Relaxed structures from a DFT study of these cases:
- the reaction Ga* + F* + Hhfac(g) → Ga(hfac)* + HF(g) at a top Ga atom (originally bonded to 6 F) on GaF3(01-12) at its sixfold site
- the reaction Ga(hfac)* + 2 F* → Ga vacancy + GaF2(hfac)(g) at a top Ga atom (originally bonded to 6 F) on GaF3(01-12) at its sixfold site
- the reaction Ga* + 3 F* → Ga vacancy + GaF3(g) at a top Ga atom (originally bonded to 6 F) on GaF3(01-12) at its sixfold site
- the reaction Ga* + 3 F* + Hhfac(g) → Ga vacancy + GaF2(hfac)(g) + HF(g) at a top Ga atom (originally bonded to 6 F) on GaF3(01-12) at its sixfold site
- the vacancy left by removing a top Ga atom (originally bonded to 6 F) and 3 F on GaF3(01-12) at its sixfold site
- the etch reaction GaF3(s) + Hhfac(g) → GaF2(hfac)(g) + HF(g) of bulk GaF3 (R-3c)
- a top Ga atom (originally bonded to 6 F) carrying 1 hfac (the surface has 1 F fewer) on GaF3(01-12) at its sixfold site

They can include metastable forms and reference structures, such as a clean host or a free molecule. Learned potentials proposed many of the starting structures, and made any amorphous part.

A slab (C5F149Ga48HO2), relaxed in r2SCAN+rVV10 with the first 56 atoms held:
205
Lattice="14.2072 0 0 0.9766 14.1736 0 0 0 30" pbc="T T F"
F 6.819 0.623 6
F 13.922 0.623 6
F 3.511 4.167 6.001
F 10.614 4.166 6
F 7.306 7.71 6
F 14.411 7.71 6
F 3.999 11.253 6
F 11.103 11.253 6
F 2.131 0.551 7.268
F 9.235 0.551 7.268
F 4.355 1.89 7.332
F 11.459 1.89 7.331
F 5.927 4.095 7.269
F 13.031 4.095 7.268
F 1.047 5.433 7.332
F 8.151 5.433 7.331
F 2.62 7.638 7.269
F 9.723 7.638 7.268
F 4.843 8.977 7.332
F 11.947 8.977 7.331
F 6.415 11.182 7.269
F 13.519 11.181 7.269
F 1.536 12.52 7.332
F 8.639 12.52 7.331
Ga 0.254 0.226 7.605
Ga 7.357 0.226 7.605
Ga 4.05 3.77 7.606
Ga 11.153 3.77 7.605
Ga 0.742 7.313 7.606
Ga 7.846 7.313 7.605
Ga 4.538 10.857 7.606
Ga 11.642 10.857 7.605
Ga 3.792 0.278 8.02
Ga 10.896 0.278 8.02
Ga 0.484 3.821 8.02
Ga 7.588 3.821 8.02
Ga 4.28 7.365 8.02
Ga 11.384 7.365 8.02
Ga 0.973 10.908 8.02
Ga 8.076 10.908 8.02
F 7.137 2.047 8.249
F 14.241 2.047 8.249
F 2.252 3.317 8.225
F 9.355 3.317 8.225
F 3.829 5.591 8.25
F 10.933 5.591 8.249
F 6.048 6.86 8.226
F 13.151 6.86 8.225
F 7.626 9.134 8.249
F 14.729 9.134 8.25
F 2.74 10.403 8.226
F 9.844 10.403 8.225
F 4.318 12.678 8.249
F 11.421 12.678 8.249
F 6.536 13.947 8.225
F 13.639 13.947 8.225
F 4.574 3.437 9.461
F 11.671 3.447 9.465
F 1.236 7.016 9.5
F 8.376 6.988 9.459
F 5.057 10.542 9.474
F 12.164 10.538 9.468
F 1.751 14.073 9.463
F 8.856 14.079 9.466
F 3.418 0.874 9.711
F 10.519 0.878 9.71
F 7.215 4.423 9.71
F 14.318 4.411 9.712
F 3.901 7.982 9.697
F 11.028 7.971 9.712
F 7.707 11.512 9.71
F 14.808 11.502 9.712
F 4.825 5.773 10.838
F 6.266 7.974 10.828
F 5.768 0.885 10.858
F 12.869 0.889 10.857
F 1.016 2.233 10.867
F 8.115 2.246 10.878
F 2.463 4.417 10.858
F 9.563 4.43 10.862
F 11.912 5.787 10.873
F 13.375 7.984 10.929
F 1.502 9.32 10.927
F 8.615 9.332 10.87
F 2.957 11.515 10.87
F 10.054 11.523 10.86
F 5.298 12.868 10.891
F 12.4 12.877 10.876
Ga 0.466 0.464 11.214
Ga 7.571 0.468 11.218
Ga 4.266 4.008 11.209
Ga 11.371 4.012 11.217
Ga 8.064 7.558 11.207
Ga 4.756 11.09 11.24
Ga 11.858 11.099 11.221
Ga 0.968 7.542 11.301
Ga 4.523 7.549 11.439
Ga 4.024 0.47 11.479
Ga 11.128 0.476 11.48
Ga 0.719 4.002 11.482
Ga 7.821 4.021 11.479
Ga 11.621 7.563 11.483
Ga 1.207 11.102 11.476
Ga 8.315 11.105 11.479
F 2.215 0.051 11.83
F 9.318 0.057 11.83
F 3.737 2.301 11.838
F 10.831 2.302 11.838
F 6.013 3.6 11.831
F 13.113 3.582 11.825
F 0.416 5.814 11.847
F 7.529 5.85 11.836
F 2.74 7.092 11.805
F 9.806 7.14 11.818
F 4.233 9.369 11.837
F 11.315 9.395 11.841
F 6.513 10.672 11.824
F 13.602 10.693 11.839
F 0.905 12.935 11.829
F 8.018 12.933 11.843
F 0.091 1.099 12.983
F 7.205 1.11 12.988
F 10.995 4.642 12.987
F 3.899 4.654 12.98
F 7.682 8.198 12.976
F 4.422 11.702 13.024
F 11.481 11.745 12.988
F 0.698 8.088 13.1
F 4.573 0.142 13.231
F 11.66 0.137 13.24
F 1.256 3.628 13.233
F 8.349 3.689 13.242
F 5.108 7.165 13.173
F 12.132 7.214 13.234
F 1.766 10.819 13.22
F 8.853 10.762 13.238
F 2.477 1.048 14.434
F 13.372 4.559 14.449
F 1.566 5.918 14.42
F 3.036 8.141 14.386
F 10.059 8.13 14.413
F 5.347 9.498 14.421
F 6.778 11.657 14.449
F 9.575 1.034 14.463
F 4.86 2.447 14.47
F 11.95 2.443 14.485
F 6.264 4.582 14.467
F 8.638 5.997 14.492
F 12.437 9.546 14.485
F 13.854 11.716 14.46
F 2.046 13.087 14.498
F 9.139 13.078 14.477
Ga 0.675 0.709 14.671
Ga 7.773 0.701 14.678
Ga 4.465 4.245 14.668
Ga 11.571 4.244 14.678
Ga 8.268 7.797 14.661
Ga 4.99 11.314 14.738
Ga 12.058 11.337 14.675
Ga 1.235 7.701 14.887
Ga 4.77 7.753 14.977
Ga 4.272 0.688 15.08
Ga 11.379 0.68 15.099
Ga 0.974 4.22 15.084
Ga 8.072 4.224 15.101
Ga 11.86 7.769 15.084
Ga 1.444 11.324 15.062
Ga 8.569 11.314 15.095
F 6.601 7.344 15.347
F 13.667 7.311 15.341
F 0.941 9.521 15.303
F 6.13 0.248 15.372
F 13.237 0.248 15.371
F 0.523 2.367 15.445
F 7.611 2.377 15.438
F 2.845 3.795 15.395
F 9.92 3.786 15.372
F 4.318 5.949 15.418
F 11.387 5.911 15.431
F 8.099 9.457 15.446
F 3.311 10.844 15.36
F 10.415 10.88 15.376
F 4.773 13.026 15.405
F 11.887 13.007 15.443
F 3.924 1.237 16.697
F 11.03 1.234 16.712
F 0.603 4.735 16.705
F 7.704 4.791 16.706
O 1.876 7.47 16.686
O 4.559 8.325 16.744
F 11.424 8.32 16.68
F 1.183 11.825 16.718
F 8.232 11.879 16.71
F 5.596 10.809 16.803
C 4.033 9.161 17.536
C 1.772 8.26 17.661
F 13.896 9.334 17.877
C 5 10.279 17.96
C 2.775 9.129 18.103
F 13.946 7.195 18.242
C 14.616 8.325 18.388
F 4.423 11.285 18.581
F 5.999 9.81 18.681
H 2.532 9.847 18.872
F 14.791 8.562 19.695

A slab (C5F149Ga48HO2), relaxed in r2SCAN+rVV10 with the first 56 atoms held:
205
Lattice="14.2072 0 0 0.9766 14.1736 0 0 0 30" pbc="T T F"
F 6.819 0.623 6
F 13.922 0.623 6
F 3.511 4.167 6.001
F 10.614 4.166 6
F 7.306 7.71 6
F 14.411 7.71 6
F 3.999 11.253 6
F 11.103 11.253 6
F 2.131 0.551 7.268
F 9.235 0.551 7.268
F 4.355 1.89 7.332
F 11.459 1.89 7.331
F 5.927 4.095 7.269
F 13.031 4.095 7.268
F 1.047 5.433 7.332
F 8.151 5.433 7.331
F 2.62 7.638 7.269
F 9.723 7.638 7.268
F 4.843 8.977 7.332
F 11.947 8.977 7.331
F 6.415 11.182 7.269
F 13.519 11.181 7.269
F 1.536 12.52 7.332
F 8.639 12.52 7.331
Ga 0.254 0.226 7.605
Ga 7.357 0.226 7.605
Ga 4.05 3.77 7.606
Ga 11.153 3.77 7.605
Ga 0.742 7.313 7.606
Ga 7.846 7.313 7.605
Ga 4.538 10.857 7.606
Ga 11.642 10.857 7.605
Ga 3.792 0.278 8.02
Ga 10.896 0.278 8.02
Ga 0.484 3.821 8.02
Ga 7.588 3.821 8.02
Ga 4.28 7.365 8.02
Ga 11.384 7.365 8.02
Ga 0.973 10.908 8.02
Ga 8.076 10.908 8.02
F 7.137 2.047 8.249
F 14.241 2.047 8.249
F 2.252 3.317 8.225
F 9.355 3.317 8.225
F 3.829 5.591 8.25
F 10.933 5.591 8.249
F 6.048 6.86 8.226
F 13.151 6.86 8.225
F 7.626 9.134 8.249
F 14.729 9.134 8.25
F 2.74 10.403 8.226
F 9.844 10.403 8.225
F 4.318 12.678 8.249
F 11.421 12.678 8.249
F 6.536 13.947 8.225
F 13.639 13.947 8.225
F 4.574 3.443 9.46
F 11.675 3.448 9.465
F 1.265 6.991 9.467
F 8.375 6.981 9.459
F 12.166 10.533 9.463
F 5.03 10.561 9.504
F 1.749 14.082 9.467
F 8.857 14.076 9.465
F 3.416 0.87 9.711
F 10.52 0.881 9.709
F 7.214 4.42 9.71
F 14.315 4.426 9.708
F 3.899 7.961 9.707
F 11.018 7.965 9.712
F 7.711 11.511 9.709
F 14.821 11.516 9.71
F 6.263 7.959 10.85
F 5.77 0.883 10.85
F 12.866 0.893 10.855
F 1.01 2.249 10.871
F 8.115 2.239 10.877
F 2.459 4.438 10.854
F 9.565 4.427 10.861
F 4.812 5.78 10.858
F 11.916 5.787 10.874
F 13.37 7.976 10.873
F 1.504 9.332 10.87
F 8.627 9.317 10.865
F 2.963 11.528 10.93
F 10.058 11.513 10.851
F 5.297 12.863 10.928
F 12.401 12.875 10.872
Ga 0.464 0.472 11.219
Ga 7.567 0.46 11.218
Ga 4.263 4.008 11.209
Ga 11.369 4.011 11.217
Ga 8.069 7.549 11.206
Ga 0.969 7.558 11.22
Ga 11.858 11.098 11.214
Ga 4.764 11.089 11.309
Ga 4.022 0.472 11.478
Ga 11.127 0.474 11.478
Ga 0.718 4.021 11.476
Ga 7.821 4.01 11.478
Ga 4.519 7.55 11.464
Ga 11.625 7.56 11.482
Ga 1.208 11.11 11.479
Ga 8.318 11.094 11.474
F 2.208 0.062 11.832
F 9.319 0.052 11.825
F 3.723 2.308 11.823
F 10.835 2.303 11.84
F 6.011 3.598 11.829
F 13.117 3.602 11.83
F 0.425 5.85 11.837
F 7.535 5.84 11.837
F 2.711 7.136 11.841
F 9.815 7.134 11.828
F 4.214 9.356 11.848
F 11.328 9.386 11.842
F 6.533 10.634 11.814
F 13.602 10.681 11.815
F 0.897 12.941 11.835
F 8.027 12.922 11.846
F 0.079 1.123 12.981
F 7.208 1.095 12.991
F 11.001 4.649 12.987
F 3.897 4.65 12.977
F 0.631 8.194 13.001
F 7.688 8.177 12.978
F 11.485 11.734 12.982
F 4.49 11.623 13.108
F 11.657 0.133 13.237
F 4.588 0.182 13.216
F 1.257 3.683 13.233
F 8.357 3.666 13.235
F 5.037 7.175 13.223
F 12.179 7.217 13.234
F 8.875 10.744 13.225
F 1.712 10.759 13.228
F 2.454 1.096 14.412
F 4.874 2.452 14.449
F 1.548 5.997 14.445
F 10.093 8.117 14.414
F 6.798 11.643 14.446
F 13.85 11.675 14.423
F 9.564 1.016 14.456
F 11.954 2.44 14.47
F 6.28 4.583 14.464
F 13.378 4.571 14.463
F 8.69 5.966 14.452
F 5.331 9.445 14.451
F 12.46 9.525 14.486
F 2.006 13.099 14.47
F 9.134 13.062 14.529
Ga 8.304 7.758 14.644
Ga 0.668 0.722 14.668
Ga 7.761 0.69 14.686
Ga 4.478 4.234 14.66
Ga 11.576 4.236 14.674
Ga 1.153 7.783 14.702
F 2.987 8.096 14.692
Ga 12.06 11.325 14.671
Ga 5.01 11.278 14.916
Ga 4.253 0.695 15.069
Ga 11.372 0.675 15.094
Ga 0.979 4.231 15.087
Ga 8.084 4.211 15.091
Ga 4.823 7.738 15.071
Ga 11.878 7.762 15.09
Ga 1.439 11.327 15.078
Ga 8.559 11.283 15.075
F 3.234 10.837 15.316
F 4.687 13.089 15.296
F 6.118 0.246 15.381
F 13.229 0.27 15.374
F 0.506 2.394 15.445
F 7.613 2.372 15.441
F 2.837 3.804 15.367
F 9.934 3.775 15.373
F 4.307 5.924 15.405
F 11.41 5.911 15.428
F 6.666 7.268 15.362
F 13.72 7.311 15.39
F 8.107 9.411 15.426
F 0.953 9.46 15.425
F 10.419 10.854 15.354
F 11.898 12.996 15.439
F 11.008 1.243 16.698
F 3.917 1.307 16.667
F 0.659 4.835 16.689
F 7.748 4.809 16.691
F 11.485 8.312 16.695
O 5.416 11.041 16.748
F 8.27 11.73 16.742
F 1.049 11.867 16.689
O 4.678 8.313 16.834
C 5.5 8.331 17.818
C 5.929 10.743 17.84
F 5.28 5.965 17.877
F 6.321 13.074 18.121
C 6.097 9.447 18.357
C 5.753 7.004 18.561
F 7.06 6.826 18.769
C 6.281 11.924 18.773
H 6.659 9.336 19.274
F 7.434 11.725 19.41
F 5.304 11.999 19.7
F 5.141 7.031 19.755

A slab (C5F149Ga48HO2), relaxed in r2SCAN+rVV10 with the first 56 atoms held:
205
Lattice="14.2072 0 0 0.9766 14.1736 0 0 0 30" pbc="T T F"
F 6.819 0.623 6
F 13.922 0.623 6
F 3.511 4.167 6.001
F 10.614 4.166 6
F 7.306 7.71 6
F 14.411 7.71 6
F 3.999 11.253 6
F 11.103 11.253 6
F 2.131 0.551 7.268
F 9.235 0.551 7.268
F 4.355 1.89 7.332
F 11.459 1.89 7.331
F 5.927 4.095 7.269
F 13.031 4.095 7.268
F 1.047 5.433 7.332
F 8.151 5.433 7.331
F 2.62 7.638 7.269
F 9.723 7.638 7.268
F 4.843 8.977 7.332
F 11.947 8.977 7.331
F 6.415 11.182 7.269
F 13.519 11.181 7.269
F 1.536 12.52 7.332
F 8.639 12.52 7.331
Ga 0.254 0.226 7.605
Ga 7.357 0.226 7.605
Ga 4.05 3.77 7.606
Ga 11.153 3.77 7.605
Ga 0.742 7.313 7.606
Ga 7.846 7.313 7.605
Ga 4.538 10.857 7.606
Ga 11.642 10.857 7.605
Ga 3.792 0.278 8.02
Ga 10.896 0.278 8.02
Ga 0.484 3.821 8.02
Ga 7.588 3.821 8.02
Ga 4.28 7.365 8.02
Ga 11.384 7.365 8.02
Ga 0.973 10.908 8.02
Ga 8.076 10.908 8.02
F 7.137 2.047 8.249
F 14.241 2.047 8.249
F 2.252 3.317 8.225
F 9.355 3.317 8.225
F 3.829 5.591 8.25
F 10.933 5.591 8.249
F 6.048 6.86 8.226
F 13.151 6.86 8.225
F 7.626 9.134 8.249
F 14.729 9.134 8.25
F 2.74 10.403 8.226
F 9.844 10.403 8.225
F 4.318 12.678 8.249
F 11.421 12.678 8.249
F 6.536 13.947 8.225
F 13.639 13.947 8.225
F 4.574 3.437 9.461
F 11.671 3.447 9.465
F 1.236 7.017 9.501
F 8.377 6.987 9.459
F 5.056 10.543 9.475
F 12.164 10.537 9.467
F 1.752 14.073 9.462
F 8.855 14.079 9.467
F 3.417 0.874 9.712
F 10.518 0.878 9.71
F 7.214 4.422 9.71
F 14.318 4.412 9.711
F 3.901 7.983 9.697
F 11.028 7.971 9.712
F 7.708 11.511 9.71
F 14.808 11.502 9.712
F 4.825 5.774 10.837
F 6.266 7.974 10.827
F 5.768 0.885 10.859
F 12.868 0.889 10.856
F 1.016 2.234 10.866
F 8.114 2.245 10.88
F 2.462 4.417 10.857
F 9.563 4.429 10.862
F 11.912 5.787 10.874
F 13.375 7.984 10.93
F 1.503 9.32 10.927
F 8.615 9.332 10.87
F 2.958 11.516 10.87
F 10.054 11.523 10.86
F 5.298 12.869 10.893
F 12.399 12.877 10.876
Ga 0.466 0.465 11.213
Ga 7.571 0.468 11.219
Ga 4.266 4.009 11.209
Ga 11.37 4.012 11.217
Ga 8.065 7.557 11.206
Ga 4.757 11.091 11.242
Ga 11.858 11.099 11.22
Ga 0.968 7.542 11.302
Ga 4.523 7.55 11.438
Ga 4.023 0.471 11.479
Ga 11.127 0.476 11.48
Ga 0.719 4.003 11.482
Ga 7.821 4.02 11.479
Ga 11.621 7.563 11.484
Ga 1.207 11.103 11.475
Ga 8.315 11.104 11.48
F 2.214 0.052 11.83
F 9.318 0.057 11.831
F 3.736 2.302 11.837
F 10.83 2.302 11.838
F 6.012 3.6 11.831
F 13.113 3.582 11.825
F 0.416 5.814 11.847
F 7.529 5.85 11.836
F 2.74 7.092 11.805
F 9.806 7.139 11.817
F 4.234 9.369 11.838
F 11.316 9.395 11.84
F 6.513 10.672 11.826
F 13.603 10.692 11.838
F 0.905 12.936 11.828
F 8.019 12.932 11.844
F 0.088 1.101 12.982
F 7.204 1.107 12.99
F 10.994 4.641 12.987
F 3.899 4.655 12.979
F 7.682 8.197 12.976
F 4.425 11.702 13.026
F 11.481 11.744 12.987
F 0.698 8.087 13.101
F 4.571 0.143 13.232
F 11.657 0.138 13.241
F 1.257 3.629 13.233
F 8.348 3.686 13.242
F 5.109 7.166 13.172
F 12.133 7.215 13.235
F 1.77 10.821 13.218
F 8.852 10.761 13.239
F 2.475 1.051 14.431
F 13.37 4.559 14.447
F 1.564 5.921 14.423
F 3.037 8.142 14.388
F 10.058 8.129 14.41
F 5.346 9.501 14.427
F 9.573 1.031 14.471
F 4.861 2.449 14.466
F 11.949 2.442 14.487
F 6.263 4.582 14.466
F 8.64 5.994 14.49
F 12.44 9.546 14.49
F 6.779 11.658 14.459
F 13.854 11.719 14.45
F 2.047 13.09 14.493
F 9.136 13.076 14.483
Ga 0.674 0.712 14.668
Ga 7.771 0.7 14.68
Ga 4.464 4.246 14.666
Ga 11.57 4.243 14.678
Ga 8.269 7.794 14.659
Ga 4.989 11.317 14.743
Ga 12.06 11.337 14.672
Ga 1.234 7.705 14.889
Ga 4.771 7.753 14.976
Ga 4.27 0.692 15.08
Ga 11.38 0.679 15.1
Ga 0.972 4.223 15.083
Ga 8.071 4.223 15.101
Ga 11.859 7.769 15.086
Ga 1.443 11.329 15.058
Ga 8.571 11.31 15.098
F 6.602 7.342 15.344
F 13.667 7.314 15.347
F 0.943 9.526 15.298
F 6.127 0.249 15.377
F 13.238 0.247 15.369
F 0.52 2.37 15.444
F 7.608 2.375 15.44
F 2.844 3.797 15.393
F 9.919 3.785 15.372
F 4.318 5.949 15.417
F 11.387 5.909 15.43
F 8.098 9.453 15.445
F 3.309 10.849 15.363
F 10.417 10.876 15.372
F 4.773 13.029 15.408
F 11.887 13.006 15.442
F 11.038 1.229 16.716
F 3.916 1.253 16.691
F 0.598 4.739 16.704
F 7.701 4.792 16.706
O 1.879 7.482 16.689
O 4.563 8.317 16.746
F 11.412 8.311 16.681
F 1.171 11.835 16.711
F 8.245 11.862 16.718
F 5.595 10.816 16.813
C 4.047 9.153 17.544
C 1.778 8.273 17.662
F 13.885 9.325 17.824
C 5.027 10.259 17.971
C 2.789 9.131 18.11
F 13.966 7.204 18.277
C 14.617 8.35 18.38
F 4.469 11.252 18.63
F 6.041 9.769 18.655
H 2.551 9.848 18.882
F 14.78 8.643 19.677
